Relaxed structures: Ga3Pt on amorphous SiO2

The learned potential PET-MAD made the oxide and the electrode by melting and quenching. DFT then relaxed the atoms toward forces of 0.1 eV/Å.

A periodic stack of oxide and electrode (Ga50O68Pt17Si34), relaxed in r2SCAN:
169
Lattice="10.5 0 0 0 10.5 0 0 0 25.1808" pbc="T T T"
Si 6.945 0.021 0.005
Si 6.823 5.295 0.315
Si 4.078 6.42 0.444
O 9.219 3.059 0.509
O 3.217 5.085 0.84
Si 4.276 0.729 0.938
O 5.589 6.122 0.889
Si 0.587 7.583 0.946
O 5.619 10.283 0.912
O 9.469 7.753 0.999
O 8.208 10.449 0.998
O 0.863 5.992 1.062
O 3.63 7.74 1.232
O 1.158 3.314 1.312
O 2.988 10.315 1.266
O 8.01 5.455 1.413
Si 1.806 4.798 1.583
Si 10.169 2.812 1.797
Si 8.634 6.81 2.02
Si 2.903 8.913 2.048
O 4.385 1.876 2.092
O 1.342 8.442 2.119
O 10.032 1.25 2.322
Si 8.537 0.555 2.457
O 7.59 1.834 2.713
O 7.439 7.654 2.702
O 9.684 3.787 2.993
O 9.764 6.516 3.127
O 1.904 4.833 3.204
O 5.886 3.694 3.438
O 3.698 9.23 3.447
Si 4.694 2.52 3.564
O 8.191 9.972 3.64
O 3.681 6.727 3.873
Si 6.994 2.589 4.011
Si 7.547 8.514 4.067
O 3.316 2.921 4.312
Si 4.375 8.137 4.447
O 5.731 1.624 4.527
Si 9.673 3.811 4.612
Si 2.107 3.974 4.57
O 5.981 8.441 4.636
Si 9.898 6.757 4.707
O 8.255 3.019 4.969
O 0.687 3.26 4.999
O 0.962 7.167 5.011
Si 2.543 6.699 5.118
O 8.687 7.827 5.056
O 9.569 5.277 5.307
O 2.511 5.148 5.646
O 3.442 7.929 5.834
Ga 2.409 1.46 8.04
Ga 7.622 5.167 8.33
Ga 4.678 5.376 8.347
Ga 4.554 7.802 8.307
Ga 1.819 9.143 8.471
Ga 5.171 1.72 8.74
Pt 4.061 10.115 8.812
Ga 8.031 2.513 8.887
Ga 10.059 4.502 8.873
Ga 0.77 6.995 8.948
Ga 2.252 4.889 8.962
Ga 6.571 9.811 8.975
Ga 0.295 0.529 9.422
Ga 7.112 7.401 9.492
Pt 5.891 3.782 9.73
Ga 9.474 8.777 9.775
Pt 1.246 2.815 9.944
Pt 8.399 0.493 10.285
Pt 9.248 6.404 10.51
Ga 2.881 0.872 10.75
Pt 4.978 8.132 10.88
Ga 3.593 3.403 10.967
Ga 2.774 6.997 10.962
Ga 7.712 4.615 11.295
Ga 5.207 5.715 11.342
Pt 1.53 9.249 11.263
Ga 6.562 1.985 11.447
Ga 9.991 1.953 11.648
Ga 10.482 4.436 11.589
Ga 6.608 9.835 11.767
Ga 0.538 7.093 12.244
Ga 9.728 9.877 12.436
Pt 2.172 5.1 12.497
Ga 3.8 9.649 12.507
Pt 4.339 1.642 12.799
Ga 8.368 6.968 12.892
Ga 2.031 2.583 13.391
Ga 5.615 7.678 13.443
Pt 6.552 5.322 13.5
Ga 8.883 3.557 13.565
Ga 4.256 4.346 13.587
Ga 6.335 2.826 13.924
Pt 7.719 9.24 13.871
Ga 1.604 9.731 13.869
Pt 0.033 1.268 14.045
Ga 5.651 0.071 14.416
Pt 10.26 8.079 14.495
Ga 8.178 1.112 14.663
Ga 0.891 5.83 14.776
Pt 3.911 8.878 14.983
Pt 8.895 5.421 15.255
Ga 3.859 1.772 15.46
Pt 2.645 4.136 15.542
Ga 3.611 6.435 15.604
Ga 8.29 7.792 16.009
Ga 0.074 3.784 16.146
Ga 6.478 5.913 16.067
Ga 1.653 8.06 16.141
Ga 1.413 1.757 16.179
Pt 6.285 1.787 16.328
Ga 10.178 10.174 16.266
Ga 7.968 3.528 16.63
Ga 4.987 3.975 16.551
Ga 5.82 8.352 16.567
Ga 2.625 10.208 17.035
Ga 7.73 10.302 17.037
Ga 4.984 0.057 17.615
O 7.808 10.316 19.457
O 9.658 1.705 19.7
O 2.039 2.005 19.855
O 6.922 7.471 19.872
O 4.66 2.728 20.109
O 7.223 2.502 20.181
Si 8.213 1.229 20.296
Si 7.294 8.985 20.331
O 1.64 5.877 20.382
Si 0.524 2.069 20.494
O 6.088 4.947 20.55
Si 5.988 3.337 20.826
Si 3.306 2.299 20.873
O 0.346 3.587 21.106
Si 6.732 6.342 21.099
O 6.261 9.717 21.4
Si 1.57 4.602 21.46
O 8.448 8.804 21.51
O 0.603 0.912 21.601
O 3.368 7.492 21.611
O 2.85 3.639 21.684
O 8.17 5.892 21.73
Si 1.873 6.917 21.651
O 8.213 0.833 21.899
O 3.642 1.089 21.904
O 0.915 8.168 22.005
O 5.823 7.133 22.2
O 5.822 3.081 22.442
Si 7.597 9.896 22.406
O 1.599 5.669 22.716
Si 4.432 7.745 22.801
Si 0.543 0.706 23.179
Si 3.534 0.29 23.313
O 8.201 3.1 23.264
Si 8.741 5.972 23.253
O 4.268 9.323 23.262
Si 0.119 8.413 23.402
O 9.418 7.386 23.492
O 10.055 9.95 23.504
O 1.966 0.148 23.664
O 9.828 4.841 23.744
O 0.155 2.151 23.797
Si 6.699 2.866 23.786
O 7.257 9.526 23.933
Si 9.545 3.286 24.119
O 4.052 6.788 24.053
O 7.411 5.952 24.156
O 6.716 1.401 24.413
O 4.086 1.203 24.565
O 1.082 8.131 24.685
O 6.324 3.823 25.043

A periodic stack of oxide and electrode (Ga50O68Pt17Si34), relaxed in r2SCAN:
169
Lattice="10.5 0 0 0 10.5 0 0 0 26.9665" pbc="T T T"
O 6.805 6.885 0.09
O 5.201 4.77 0.346
Si 3.403 7.889 0.446
Si 5.051 3.208 0.729
O 6.564 2.625 0.835
O 9.235 3.35 0.852
Si 0.133 4.197 0.964
Si 5.777 6.106 1.053
O 7.125 9.359 1.079
O 1.445 3.296 1.276
O 4.533 7.106 1.3
O 2.71 8.943 1.44
Si 7.992 2.618 1.621
O 8.412 1.075 1.831
O 2.376 0.999 1.992
O 4.084 3.072 2.03
Si 2.535 2.583 2.235
O 10.421 5.24 2.183
Si 7.877 10.121 2.289
O 6.6 5.69 2.385
Si 2.459 10.011 2.609
O 9.11 9.182 2.711
O 7.68 3.345 3.042
O 1.1 9.609 3.353
O 6.878 10.332 3.542
Si 7.253 4.814 3.585
Si 10.194 5.709 3.711
O 3.631 10.036 3.727
O 2.229 2.971 3.77
O 0.024 7.269 3.816
Si 10.267 8.839 3.777
O 8.635 5.474 4.137
O 4.725 6.996 4.34
O 6.088 4.694 4.726
O 0.778 4.984 4.674
O 10.474 1.35 4.799
Si 2.018 4.003 4.993
Si 6.655 10.319 5.144
Si 4.818 5.587 5.212
O 3.425 4.767 5.289
O 9.801 9.326 5.256
Si 3.78 10.35 5.308
O 5.245 0.573 5.488
O 6.454 8.758 5.616
Si 5.087 7.873 5.706
Si 9.57 0.341 5.775
O 7.954 0.532 5.857
O 2.506 0.665 5.861
Si 1.124 1.51 6.005
O 3.896 8.913 6.083
O 1.564 3.049 6.241
O 5.156 6.474 6.589
O 0.055 0.762 7.056
Ga 10.124 5.738 8.869
Ga 7.67 0.717 9.215
Ga 2.904 8.477 9.21
Ga 8.644 8.856 9.173
Ga 7.487 5.631 9.295
Pt 0.481 8 9.52
Ga 3.165 2.548 9.745
Ga 5.13 4.154 9.74
Ga 2.229 6.024 9.94
Ga 4.699 6.649 9.929
Pt 5.473 1.582 10.022
Ga 5.248 9.563 10.01
Ga 9.768 2.183 10.093
Pt 1.145 3.829 10.181
Ga 0.378 10.411 10.21
Ga 7.408 3.256 10.261
Pt 6.858 7.704 10.474
Pt 2.962 0.027 10.917
Ga 9.534 4.683 11.221
Ga 9.242 7.247 11.304
Ga 1.482 8.549 11.795
Ga 1.554 1.919 11.893
Ga 7.016 1.074 12.006
Ga 4.37 1.603 12.391
Pt 3.284 6.862 12.422
Ga 4.539 4.49 12.468
Ga 1.654 4.907 12.522
Ga 7.386 9.116 12.458
Pt 8.522 2.899 12.668
Ga 5.84 6.833 12.669
Ga 9.855 0.776 12.769
Ga 3.894 9.273 12.962
Pt 9.824 8.835 13.224
Pt 9.724 5.397 13.64
Pt 2.831 3.07 13.824
Ga 7.13 4.667 13.782
Pt 5.76 0.1 13.988
Ga 1.007 7.051 13.976
Ga 8.078 7.17 14.319
Ga 0.34 3.311 14.437
Ga 7.586 1.963 14.798
Ga 3.725 7.147 14.88
Ga 0.885 9.577 15.116
Ga 8.102 9.809 15.05
Ga 4.783 1.988 15.244
Pt 3.396 9.613 15.393
Pt 9.932 1.129 15.481
Ga 4.082 4.417 15.545
Ga 2.088 1.309 15.716
Ga 5.836 6.262 15.997
Pt 6.558 3.775 16.279
Ga 0.365 5.427 16.357
Pt 1.668 7.527 16.422
Ga 5.762 9.589 16.36
Ga 8.394 5.498 16.765
Pt 7.548 7.921 16.792
Ga 0.669 2.989 17.19
Ga 8.711 2.744 17.344
Ga 9.958 8.171 17.282
Pt 4.154 0.829 17.416
Ga 3.215 5.938 17.508
Ga 8.683 0.003 17.61
Ga 6.43 1.584 17.78
Ga 3.506 8.791 17.788
Ga 3.29 3.084 17.861
Ga 5.319 4.644 18.48
Ga 5.568 7.334 18.48
O 10.376 7.223 19.699
O 0.784 1.791 20.351
O 0.248 4.567 20.543
O 1.511 9.567 20.617
Si 0.451 8.313 20.837
Si 10.246 6.061 20.92
Si 0.179 3.069 21.2
Si 1.44 0.597 21.283
O 9.604 8.997 21.422
O 9.145 2.718 21.492
O 8.76 5.968 21.578
O 0.759 7.018 21.847
O 2.787 1.333 21.867
O 6.589 2.518 22.134
O 3.622 6.642 22.288
O 6.427 7.136 22.38
O 8.268 0.379 22.489
Si 8.101 1.965 22.45
O 0.445 0.397 22.565
O 1.041 3.137 22.586
O 3.458 4.014 22.665
Si 9.597 10.001 22.682
Si 7.718 6.228 22.804
Si 2.571 2.65 22.852
Si 4.964 7.192 23.089
O 7.039 4.875 23.334
Si 3.402 5.451 23.439
Si 6.684 3.344 23.572
O 4.732 8.686 23.646
O 8.09 2.581 23.985
O 8.515 6.896 24.036
O 9.643 9.263 24.091
O 4.749 6.007 24.243
O 2.923 2.14 24.346
O 5.431 3.038 24.506
O 2.182 5.423 24.508
O 4.858 0.451 24.931
Si 9.485 7.872 24.883
Si 4.356 1.964 25.076
O 0.418 7.203 25.111
Si 5.015 9.362 25.086
O 6.532 9.025 25.519
Si 1.37 6.085 25.763
O 4.013 8.745 26.185
O 8.87 8.235 26.333
O 0.464 4.985 26.548
O 4.205 2.358 26.619
O 2.359 6.8 26.826
Si 7.328 8.384 26.771

A periodic stack of oxide and electrode (Ga50O68Pt17Si34), relaxed in r2SCAN:
169
Lattice="10.5 0 0 0 10.5 0 0 0 27.7112" pbc="T T T"
O 5.84 1.576 0.129
O 8.895 8.499 0.623
Si 10.31 7.713 0.833
O 3.748 0.399 1.122
Si 7.423 8.977 1.08
Si 6.432 1.413 1.62
O 0.703 8.806 1.573
O 7.247 0.013 1.699
O 0.014 6.352 1.742
O 7.05 2.845 2.186
O 7.105 7.844 2.163
O 1.623 0.494 2.374
O 2.626 6.152 2.416
O 4.775 4.469 2.494
Si 3.226 0.809 2.637
O 5.128 1.687 2.699
Si 0.665 9.813 2.804
Si 1.076 5.774 2.852
O 1.024 4.159 3.029
Si 5.68 3.245 3.053
Si 4.002 5.75 3.189
O 9.702 10.398 3.285
O 2.825 2.261 3.352
O 5.075 6.941 3.379
Si 6.595 7.452 3.609
O 3.766 10.171 3.706
Si 1.466 2.92 3.994
O 1.248 9.037 4.096
O 0.092 2.104 4.317
O 0.686 6.361 4.316
O 7.518 6.343 4.386
O 6.756 8.793 4.513
Si 9.632 0.826 4.641
O 5.903 3.533 4.608
O 3.525 5.408 4.681
O 8.08 1.204 5.046
Si 4.064 10.131 5.303
O 5.202 0.816 5.444
O 2.035 3.371 5.459
Si 1.156 9.446 5.655
O 10.39 10.473 5.829
Si 2.921 4.628 5.943
Si 0.558 6.504 5.922
Si 6.734 1.048 6.015
Si 7.855 6.207 5.99
O 2.584 10.17 6.033
Si 6.429 8.801 6.115
O 4.79 8.852 6.061
Si 5.877 3.799 6.216
O 9.473 6.12 6.274
O 0.842 8.038 6.412
O 6.989 4.942 6.538
O 1.77 5.607 6.626
O 4.331 4.156 6.706
O 7.169 7.503 6.738
O 6.508 2.429 6.848
O 7.008 10.151 6.817
Ga 10.174 9.41 9.454
Ga 9.082 1.21 9.627
Ga 7.872 3.413 9.588
Ga 2.235 9.95 9.764
Ga 3.159 2.086 10.004
Ga 5.583 5.709 10.098
Ga 5.53 2.989 10.225
Ga 3.086 6.54 10.256
Ga 5.21 0.406 10.393
Ga 8.387 5.767 10.416
Ga 0.627 6.712 10.383
Ga 4.681 8.489 10.702
Pt 0.882 1.523 10.801
Ga 7.524 9.728 10.966
Ga 1.299 4.046 11.087
Pt 9.35 8.051 11.409
Pt 3.712 4.326 11.488
Ga 9.479 2.753 11.737
Pt 6.759 7.29 11.673
Pt 7.135 1.614 11.852
Ga 0.432 9.937 12.109
Pt 3.099 10.219 12.178
Pt 10.024 5.279 12.333
Ga 2.558 2.105 12.736
Ga 4.714 6.336 12.71
Ga 5.667 3.396 12.944
Ga 7.653 5.368 13.183
Ga 5.173 0.576 13.273
Ga 2.692 8.117 13.409
Ga 0.309 7.281 13.576
Ga 7.906 8.079 13.84
Ga 2.765 4.67 13.942
Ga 7.833 0.44 13.96
Pt 8.481 3.024 13.973
Pt 9.907 9.556 14.353
Ga 0.146 4.375 14.607
Ga 1.917 10.446 14.587
Ga 5.566 8.456 14.871
Ga 5.848 5.167 15.038
Ga 10.229 1.486 15.068
Pt 1.959 2.559 15.133
Pt 3.845 6.633 15.074
Ga 4.526 2.586 15.188
Pt 5.648 0.306 15.74
Ga 8.261 4.513 16.013
Ga 7.717 1.763 16.209
Pt 7.373 6.949 16.289
Ga 1.743 7.197 16.291
Pt 3.233 9.185 16.414
Ga 9.606 8.174 16.477
Pt 10.315 5.783 16.797
Ga 3.033 1.069 17.016
Pt 6.078 3.561 17.005
Pt 9.414 0.08 17.197
Ga 1.686 4.154 17.193
Ga 3.957 4.913 17.216
Ga 7.217 9.397 17.151
Ga 4.905 7.401 17.41
Ga 0.766 1.708 17.781
Ga 1.187 9.511 17.901
Ga 5.221 1.622 18.2
Ga 9.913 3.745 18.319
Ga 4.88 9.736 18.331
Ga 6.28 5.623 18.447
Ga 8.694 6.167 18.623
Ga 7.578 3.163 18.926
Ga 8.273 0.795 19.209
Si 1.178 9.154 20.307
O 8.459 0.005 20.81
O 1.239 0.223 20.824
O 7.738 7.925 21.001
O 2.469 8.446 21.035
O 10.3 8.546 20.985
Si 8.832 9.095 21.439
O 3.598 6.139 21.529
O 6.168 5.746 21.587
O 5.141 8.195 21.652
Si 6.519 7.333 21.883
Si 3.583 7.724 21.914
O 2.044 2.342 22.03
O 4.3 3.729 22.215
Si 1.474 0.848 22.274
Si 4.758 5.275 22.277
Si 2.926 3.297 22.984
O 8.728 9.239 23.064
O 0.2 0.742 23.333
O 2.408 10.441 23.312
O 2.064 4.611 23.428
O 6.971 7.401 23.441
O 3.321 7.798 23.529
O 4.862 5.725 23.843
Si 7.884 8.489 24.214
O 3.279 2.508 24.351
Si 1.177 10.451 24.428
Si 4.033 6.865 24.662
O 0.481 6.199 24.815
Si 1.717 5.149 24.931
O 0.753 8.986 24.963
O 6.867 9.435 25.069
O 8.93 7.786 25.23
O 2.938 6.043 25.531
Si 0.017 7.615 25.487
O 1.476 1.011 25.635
Si 2.386 2.371 25.702
O 4.908 7.761 25.673
O 1.544 3.779 25.834
Si 5.689 9.099 26.14
O 4.618 10.312 26.338
O 3.419 2.157 26.921
O 0.335 7.419 27.058
Si 4.369 0.967 27.456
O 6.386 8.845 27.575
